Relaxed point defects in Co7Ge (Pmm2)

Each is one defect in a periodic cell, named by the atoms that it adds and removes. Nearby atoms may have rearranged, and its site needn't be the most stable one. Unless it was free, the lattice is the bulk crystal's, which may come from another functional.

One Co vacancy (Co55Ge8, net moment 95.5 μB), relaxed in r2SCAN:
63
Lattice="8.1379 -4.9794 0 8.1379 4.9794 0 0 4.9794 8.6921" pbc="T T T"
Co 8.138 -4.936 0.016
Co 4.069 0 0.021
Co 8.138 -0.043 0.016
Co 12.207 0 0.021
Co 6.094 -1.235 0.75
Co 10.182 -1.235 0.75
Co 2.044 1.235 0.75
Co 6.108 1.224 0.736
Co 10.168 1.224 0.736
Co 14.232 1.235 0.75
Co 6.108 3.756 0.736
Co 10.168 3.756 0.736
Co 8.138 -3.734 2.122
Co 8.138 -1.245 2.122
Co 4.065 -1.231 2.158
Co 12.211 -1.231 2.158
Co 4.073 1.231 2.158
Co 8.138 1.234 2.157
Co 12.202 1.231 2.158
Co 8.138 3.746 2.157
Co 6.102 -0.001 2.918
Co 10.174 -0.001 2.918
Ge 2.029 2.49 2.92
Ge 6.1 2.49 2.909
Ge 10.176 2.49 2.909
Ge 14.247 2.49 2.92
Co 6.102 4.98 2.918
Co 10.174 4.98 2.918
Co 8.138 -2.49 4.327
Co 4.063 2.49 4.326
Co 8.138 2.49 4.304
Co 12.213 2.49 4.326
Co 8.138 0.005 4.367
Co 4.069 4.979 4.364
Co 8.138 4.975 4.367
Co 12.207 4.979 4.364
Co 6.099 1.232 5.085
Co 10.177 1.232 5.085
Co 6.099 3.748 5.085
Co 10.177 3.748 5.085
Co 2.035 3.76 5.096
Co 14.241 3.76 5.096
Co 6.103 6.199 5.096
Co 10.173 6.199 5.096
Co 8.138 -1.239 6.508
Co 4.096 1.241 6.511
Co 8.138 1.231 6.466
Co 12.179 1.241 6.511
Co 4.096 3.738 6.511
Co 8.138 3.748 6.466
Co 12.179 3.738 6.511
Co 8.138 6.219 6.508
Ge 6.217 2.49 7.328
Ge 10.059 2.49 7.328
Co 2.034 4.995 7.266
Co 6.104 4.964 7.266
Co 10.172 4.964 7.266
Co 14.242 4.995 7.266
Ge 6.093 7.469 7.261
Ge 10.183 7.469 7.261
Co 4.078 2.49 8.672
Co 12.197 2.49 8.672
Co 8.138 7.469 8.671

One Ge vacancy (Co56Ge7, net moment 98.2 μB), relaxed in r2SCAN:
63
Lattice="8.1379 -4.9794 0 8.1379 4.9794 0 0 4.9794 8.6921" pbc="T T T"
Co 4.081 -0.001 0.009
Co 8.126 0.001 0.009
Co 12.219 0.001 0.009
Co 16.264 -0.001 0.009
Co 6.107 -1.226 0.745
Co 6.099 1.226 0.745
Co 10.172 1.21 0.746
Co 14.245 1.226 0.745
Co 6.099 3.753 0.745
Co 10.172 3.769 0.746
Co 10.172 -1.245 0.779
Co 2.034 1.245 0.779
Co 8.199 -1.257 2.168
Co 12.146 -1.257 2.168
Co 4.065 -1.224 2.166
Co 8.142 1.224 2.166
Co 12.203 1.224 2.166
Co 0.061 1.257 2.168
Co 4.008 1.257 2.168
Co 8.142 3.756 2.166
Co 10.172 -0.106 2.913
Co 6.103 0 2.904
Ge 6.079 2.49 2.915
Ge 10.172 2.49 2.906
Ge 14.266 2.49 2.915
Co 6.103 4.979 2.904
Co 10.172 5.086 2.913
Co 0.112 2.49 4.268
Co 3.957 2.49 4.268
Co 8.14 2.49 4.318
Co 12.205 2.49 4.318
Co 4.1 0.013 4.358
Co 8.107 -0.013 4.358
Co 4.1 4.967 4.358
Co 8.107 4.992 4.358
Co 2.034 3.741 5.036
Co 10.172 6.218 5.036
Co 6.089 1.237 5.079
Co 10.172 1.21 5.063
Co 6.089 3.743 5.079
Co 14.256 3.743 5.079
Co 10.172 3.77 5.063
Co 6.118 6.216 5.079
Co 8.145 -1.238 6.496
Co 4.062 1.238 6.496
Co 8.14 1.232 6.496
Co 12.205 1.232 6.496
Co 4.062 3.741 6.496
Co 8.14 3.748 6.496
Co 12.205 3.748 6.496
Co 8.145 6.218 6.496
Ge 10.172 2.49 7.246
Co 6.103 4.979 7.248
Co 14.241 4.979 7.248
Ge 6.104 2.49 7.268
Co 2.034 4.983 7.259
Co 10.172 4.976 7.259
Ge 6.103 7.469 7.268
Ge 10.172 7.469 7.251
Co 4.058 2.49 8.677
Co 8.15 2.49 8.684
Co 12.195 2.49 8.684
Co 8.149 7.469 8.677
